Relaxed structures from a DFT study of CCHCHCHCC adsorbed on Mo/N-terminated β-Mo2N(001)

They can include metastable forms and reference structures, such as a clean host or a free molecule. Learned potentials proposed many of the starting structures, and made any amorphous part.

A slab (C6H3Mo72N36), relaxed in rev-vdW-DF2 with the first 72 atoms held:
117
Lattice="12.0037 0 0 -3.0009 9.0027 0 0 0 27.5" pbc="T T F"
Mo 1.511 1.5 6
Mo 7.512 1.5 6
Mo -1.49 4.501 6
Mo 4.511 4.501 6
Mo 1.51 7.502 6
Mo 7.512 7.502 6
N 0.01 0 6.094
N 6.012 0 6.094
N 3.011 3.001 6.094
N 9.013 3.001 6.094
N 0.01 6.002 6.094
N 6.012 6.002 6.094
Mo 4.511 1.5 6.189
Mo 10.513 1.5 6.189
Mo 1.511 4.501 6.189
Mo 7.512 4.501 6.189
Mo -1.49 7.502 6.189
Mo 4.511 7.502 6.189
Mo 3.011 0 7.997
Mo 9.013 0 7.997
Mo 0.01 3.001 7.997
Mo 6.012 3.001 7.997
Mo 3.011 6.002 7.997
Mo 9.013 6.002 7.997
N 1.511 1.5 8.091
N 7.512 1.5 8.091
N -1.49 4.501 8.091
N 4.511 4.501 8.091
N 1.51 7.502 8.091
N 7.512 7.502 8.091
Mo 0.01 0 8.185
Mo 6.012 0 8.185
Mo 3.011 3.001 8.185
Mo 9.013 3.001 8.185
Mo 0.01 6.002 8.185
Mo 6.012 6.002 8.185
Mo 4.511 1.5 9.993
Mo 10.513 1.5 9.993
Mo 1.511 4.501 9.993
Mo 7.512 4.501 9.993
Mo -1.49 7.502 9.993
Mo 4.511 7.502 9.993
N 3.011 0 10.088
N 9.013 0 10.088
N 0.01 3.001 10.088
N 6.012 3.001 10.088
N 3.011 6.002 10.088
N 9.013 6.002 10.088
Mo 1.511 1.5 10.182
Mo 7.512 1.5 10.182
Mo -1.49 4.501 10.182
Mo 4.511 4.501 10.182
Mo 1.51 7.502 10.182
Mo 7.512 7.502 10.182
Mo 0.01 0 11.99
Mo 6.012 0 11.99
Mo 3.011 3.001 11.99
Mo 9.013 3.001 11.99
Mo 0.01 6.002 11.99
Mo 6.012 6.002 11.99
N 4.511 1.5 12.084
N 10.513 1.5 12.084
N 1.511 4.501 12.084
N 7.512 4.501 12.084
N -1.49 7.502 12.084
N 4.511 7.502 12.084
Mo 3.011 0 12.178
Mo 9.013 0 12.178
Mo 0.01 3.001 12.178
Mo 6.012 3.001 12.178
Mo 3.011 6.002 12.178
Mo 9.013 6.002 12.178
N 3.017 8.998 14.04
N 11.998 0.007 14.057
N 3.01 2.998 14.061
N 9.026 2.988 14.064
Mo 4.566 4.449 14.14
N -0.01 6.012 14.062
N 6.028 5.977 14.083
Mo 1.496 7.517 14.075
Mo 1.467 1.55 14.172
Mo 4.532 1.506 14.226
Mo 7.517 1.462 14.191
Mo 10.507 1.491 14.245
Mo 1.436 4.444 14.171
Mo -1.447 4.488 14.196
Mo 7.487 7.499 14.184
Mo 4.576 7.581 14.179
Mo 7.51 4.474 14.26
Mo -1.5 7.517 14.259
Mo 3.004 0.021 15.956
Mo 5.989 2.975 16.01
Mo 9.021 6.012 15.996
Mo 9.018 2.991 16.057
Mo 0.102 3.106 16.099
Mo 2.871 3.068 16.074
Mo 0.084 5.894 16.086
Mo 3.037 6 16.059
Mo 5.878 6.133 16.095
N 1.461 7.581 16.149
Mo 3.131 8.913 16.122
Mo 5.947 8.911 16.065
Mo -2.98 8.987 16.052
N 1.475 1.474 16.328
N 4.563 4.416 16.282
N 7.539 7.491 16.344
N 7.542 1.518 16.35
N 10.46 4.5 16.361
C 1.616 4.558 17.131
C 4.379 7.41 17.115
C 2.095 5.584 17.908
C 3.883 8.012 18.326
H 4.478 8.813 18.79
C 2.023 6.407 19.021
C 2.808 7.565 19.144
H 1.325 6.174 19.833
H 2.629 8.176 20.036

A slab (C6H3Mo72N36), relaxed in rev-vdW-DF2 with the first 72 atoms held:
117
Lattice="12.0037 0 0 -3.0009 9.0027 0 0 0 27.5" pbc="T T F"
Mo 1.511 1.5 6
Mo 7.512 1.5 6
Mo -1.49 4.501 6
Mo 4.511 4.501 6
Mo 1.51 7.502 6
Mo 7.512 7.502 6
N 0.01 0 6.094
N 6.012 0 6.094
N 3.011 3.001 6.094
N 9.013 3.001 6.094
N 0.01 6.002 6.094
N 6.012 6.002 6.094
Mo 4.511 1.5 6.189
Mo 10.513 1.5 6.189
Mo 1.511 4.501 6.189
Mo 7.512 4.501 6.189
Mo -1.49 7.502 6.189
Mo 4.511 7.502 6.189
Mo 3.011 0 7.997
Mo 9.013 0 7.997
Mo 0.01 3.001 7.997
Mo 6.012 3.001 7.997
Mo 3.011 6.002 7.997
Mo 9.013 6.002 7.997
N 1.511 1.5 8.091
N 7.512 1.5 8.091
N -1.49 4.501 8.091
N 4.511 4.501 8.091
N 1.51 7.502 8.091
N 7.512 7.502 8.091
Mo 0.01 0 8.185
Mo 6.012 0 8.185
Mo 3.011 3.001 8.185
Mo 9.013 3.001 8.185
Mo 0.01 6.002 8.185
Mo 6.012 6.002 8.185
Mo 4.511 1.5 9.993
Mo 10.513 1.5 9.993
Mo 1.511 4.501 9.993
Mo 7.512 4.501 9.993
Mo -1.49 7.502 9.993
Mo 4.511 7.502 9.993
N 3.011 0 10.088
N 9.013 0 10.088
N 0.01 3.001 10.088
N 6.012 3.001 10.088
N 3.011 6.002 10.088
N 9.013 6.002 10.088
Mo 1.511 1.5 10.182
Mo 7.512 1.5 10.182
Mo -1.49 4.501 10.182
Mo 4.511 4.501 10.182
Mo 1.51 7.502 10.182
Mo 7.512 7.502 10.182
Mo 0.01 0 11.99
Mo 6.012 0 11.99
Mo 3.011 3.001 11.99
Mo 9.013 3.001 11.99
Mo 0.01 6.002 11.99
Mo 6.012 6.002 11.99
N 4.511 1.5 12.084
N 10.513 1.5 12.084
N 1.511 4.501 12.084
N 7.512 4.501 12.084
N -1.49 7.502 12.084
N 4.511 7.502 12.084
Mo 3.011 0 12.178
Mo 9.013 0 12.178
Mo 0.01 3.001 12.178
Mo 6.012 3.001 12.178
Mo 3.011 6.002 12.178
Mo 9.013 6.002 12.178
N 6.026 5.99 14.039
N 6.002 -0.001 14.083
N 11.995 0.01 14.065
N 2.998 3.005 14.059
N 9.019 2.991 14.058
Mo 4.542 4.482 14.084
N -0.014 6.017 14.06
Mo 1.458 7.546 14.137
Mo 4.506 1.494 14.222
Mo 7.522 1.465 14.179
Mo 10.502 1.495 14.243
Mo 1.482 1.55 14.185
Mo 1.436 4.44 14.173
Mo -1.458 4.479 14.181
Mo 7.475 7.501 14.197
Mo 4.598 7.555 14.177
Mo 7.508 4.479 14.266
Mo -1.498 7.535 14.257
Mo 3.014 0.016 15.999
Mo 6.021 2.97 15.972
Mo 9.007 6.004 15.998
Mo 0.009 0.017 16.058
Mo 8.996 3.002 16.05
Mo 0.1 3.114 16.101
Mo 2.891 3.085 16.077
Mo 0.071 5.88 16.076
Mo 3.005 6.028 16.061
Mo 5.916 6.102 16.122
Mo 3.152 8.869 16.092
Mo 5.936 8.92 16.068
N 4.576 4.438 16.166
N 7.527 1.5 16.341
N 10.456 4.492 16.334
N 1.429 7.566 16.276
N 1.483 1.481 16.351
N 7.554 7.506 16.35
C 1.556 4.618 17.132
C 4.425 7.361 17.111
C 2.569 5.109 17.919
C 5.013 6.876 18.335
H 5.817 7.469 18.797
C 3.38 5.045 19.04
C 4.545 5.821 19.165
H 3.131 4.363 19.861
H 5.142 5.65 20.067

A slab (C6H3Mo72N36), relaxed in rev-vdW-DF2 with the first 72 atoms held:
117
Lattice="12.0037 0 0 -3.0009 9.0027 0 0 0 27.5" pbc="T T F"
Mo 1.511 1.5 6
Mo 7.512 1.5 6
Mo -1.49 4.501 6
Mo 4.511 4.501 6
Mo 1.51 7.502 6
Mo 7.512 7.502 6
N 0.01 0 6.094
N 6.012 0 6.094
N 3.011 3.001 6.094
N 9.013 3.001 6.094
N 0.01 6.002 6.094
N 6.012 6.002 6.094
Mo 4.511 1.5 6.189
Mo 10.513 1.5 6.189
Mo 1.511 4.501 6.189
Mo 7.512 4.501 6.189
Mo -1.49 7.502 6.189
Mo 4.511 7.502 6.189
Mo 3.011 0 7.997
Mo 9.013 0 7.997
Mo 0.01 3.001 7.997
Mo 6.012 3.001 7.997
Mo 3.011 6.002 7.997
Mo 9.013 6.002 7.997
N 1.511 1.5 8.091
N 7.512 1.5 8.091
N -1.49 4.501 8.091
N 4.511 4.501 8.091
N 1.51 7.502 8.091
N 7.512 7.502 8.091
Mo 0.01 0 8.185
Mo 6.012 0 8.185
Mo 3.011 3.001 8.185
Mo 9.013 3.001 8.185
Mo 0.01 6.002 8.185
Mo 6.012 6.002 8.185
Mo 4.511 1.5 9.993
Mo 10.513 1.5 9.993
Mo 1.511 4.501 9.993
Mo 7.512 4.501 9.993
Mo -1.49 7.502 9.993
Mo 4.511 7.502 9.993
N 3.011 0 10.088
N 9.013 0 10.088
N 0.01 3.001 10.088
N 6.012 3.001 10.088
N 3.011 6.002 10.088
N 9.013 6.002 10.088
Mo 1.511 1.5 10.182
Mo 7.512 1.5 10.182
Mo -1.49 4.501 10.182
Mo 4.511 4.501 10.182
Mo 1.51 7.502 10.182
Mo 7.512 7.502 10.182
Mo 0.01 0 11.99
Mo 6.012 0 11.99
Mo 3.011 3.001 11.99
Mo 9.013 3.001 11.99
Mo 0.01 6.002 11.99
Mo 6.012 6.002 11.99
N 4.511 1.5 12.084
N 10.513 1.5 12.084
N 1.511 4.501 12.084
N 7.512 4.501 12.084
N -1.49 7.502 12.084
N 4.511 7.502 12.084
Mo 3.011 0 12.178
Mo 9.013 0 12.178
Mo 0.01 3.001 12.178
Mo 6.012 3.001 12.178
Mo 3.011 6.002 12.178
Mo 9.013 6.002 12.178
N 0.007 5.999 14.04
Mo 1.535 7.502 14.031
N 3.025 8.991 14.037
N 11.993 0.028 14.081
N 3.034 2.971 14.074
N 8.995 3.023 14.068
N 6.01 6 14.06
Mo 1.505 1.514 14.198
Mo 7.508 1.495 14.165
Mo 10.471 1.483 14.229
Mo 4.571 1.552 14.232
Mo -1.471 4.51 14.187
Mo 1.508 4.489 14.181
Mo 4.526 4.467 14.175
Mo -1.481 7.51 14.171
Mo 7.518 7.512 14.178
Mo 7.458 4.47 14.269
Mo 4.571 7.555 14.253
Mo 6.059 0.042 16.035
Mo 9.031 0.018 15.999
Mo 6.005 3.004 16.005
Mo 2.917 5.95 16.025
Mo 0.092 3.046 16.073
Mo 9.003 2.999 16.058
Mo 2.873 3.158 16.103
Mo -0.159 5.966 16.117
Mo 5.966 6.038 16.056
Mo 9.108 6.108 16.081
N 1.55 7.547 16.099
Mo -2.87 8.845 16.087
Mo -0.045 8.895 16.054
N 1.508 1.492 16.315
N 4.557 4.494 16.337
N 7.468 7.505 16.338
N 7.528 1.512 16.36
N 10.434 4.429 16.362
C 1.45 4.509 17.105
C -1.343 7.516 17.139
C 0.997 5.547 17.868
C -0.711 8.105 18.296
H -1.188 8.985 18.755
C 1.086 6.388 18.976
C 0.344 7.568 19.104
H 1.789 6.147 19.783
H 0.577 8.172 19.987

A slab (C6H3Mo72N36), relaxed in rev-vdW-DF2 with the first 72 atoms held:
117
Lattice="12.0037 0 0 -3.0009 9.0027 0 0 0 27.5" pbc="T T F"
Mo 1.511 1.5 6
Mo 7.512 1.5 6
Mo -1.49 4.501 6
Mo 4.511 4.501 6
Mo 1.51 7.502 6
Mo 7.512 7.502 6
N 0.01 0 6.094
N 6.012 0 6.094
N 3.011 3.001 6.094
N 9.013 3.001 6.094
N 0.01 6.002 6.094
N 6.012 6.002 6.094
Mo 4.511 1.5 6.189
Mo 10.513 1.5 6.189
Mo 1.511 4.501 6.189
Mo 7.512 4.501 6.189
Mo -1.49 7.502 6.189
Mo 4.511 7.502 6.189
Mo 3.011 0 7.997
Mo 9.013 0 7.997
Mo 0.01 3.001 7.997
Mo 6.012 3.001 7.997
Mo 3.011 6.002 7.997
Mo 9.013 6.002 7.997
N 1.511 1.5 8.091
N 7.512 1.5 8.091
N -1.49 4.501 8.091
N 4.511 4.501 8.091
N 1.51 7.502 8.091
N 7.512 7.502 8.091
Mo 0.01 0 8.185
Mo 6.012 0 8.185
Mo 3.011 3.001 8.185
Mo 9.013 3.001 8.185
Mo 0.01 6.002 8.185
Mo 6.012 6.002 8.185
Mo 4.511 1.5 9.993
Mo 10.513 1.5 9.993
Mo 1.511 4.501 9.993
Mo 7.512 4.501 9.993
Mo -1.49 7.502 9.993
Mo 4.511 7.502 9.993
N 3.011 0 10.088
N 9.013 0 10.088
N 0.01 3.001 10.088
N 6.012 3.001 10.088
N 3.011 6.002 10.088
N 9.013 6.002 10.088
Mo 1.511 1.5 10.182
Mo 7.512 1.5 10.182
Mo -1.49 4.501 10.182
Mo 4.511 4.501 10.182
Mo 1.51 7.502 10.182
Mo 7.512 7.502 10.182
Mo 0.01 0 11.99
Mo 6.012 0 11.99
Mo 3.011 3.001 11.99
Mo 9.013 3.001 11.99
Mo 0.01 6.002 11.99
Mo 6.012 6.002 11.99
N 4.511 1.5 12.084
N 10.513 1.5 12.084
N 1.511 4.501 12.084
N 7.512 4.501 12.084
N -1.49 7.502 12.084
N 4.511 7.502 12.084
Mo 3.011 0 12.178
Mo 9.013 0 12.178
Mo 0.01 3.001 12.178
Mo 6.012 3.001 12.178
Mo 3.011 6.002 12.178
Mo 9.013 6.002 12.178
N -0.013 6.006 14.034
Mo 1.518 7.49 14.019
N 3.011 8.993 14.05
N 0.002 0.007 14.052
N 3.018 3.008 14.067
N 9.017 2.983 14.068
N 6.027 5.981 14.078
Mo 1.473 1.547 14.162
Mo 4.543 1.535 14.22
Mo 7.498 1.459 14.204
Mo 10.502 1.48 14.221
Mo 4.577 4.449 14.17
Mo -1.437 4.491 14.2
Mo 1.44 4.471 14.191
Mo 7.485 7.504 14.17
Mo 4.55 7.555 14.188
Mo 7.505 4.458 14.259
Mo -1.5 7.505 14.255
Mo 3.011 0.033 15.937
Mo 5.989 2.991 16.027
Mo 9.026 6.006 15.988
Mo -2.978 8.989 16.042
Mo 9.056 2.98 16.055
Mo 0.08 3.059 16.091
Mo 2.888 3.077 16.074
Mo 0.032 5.944 16.139
Mo 5.897 6.132 16.09
N 1.459 7.607 16.062
Mo 3.126 8.945 16.132
Mo 5.991 8.938 16.055
Mo 3.004 6.029 16.164
N 1.483 1.467 16.311
N 4.558 4.439 16.325
N 7.554 7.492 16.329
N 7.553 1.546 16.363
N 10.456 4.502 16.393
C 4.504 7.506 17.041
C 1.481 4.407 17.06
C 1.347 5.602 17.773
C 3.958 8.134 18.25
C 2.493 6.254 18.319
C 2.749 7.649 18.726
H 4.46 8.979 18.741
H 3.251 5.577 18.753
H 2.167 8.168 19.494
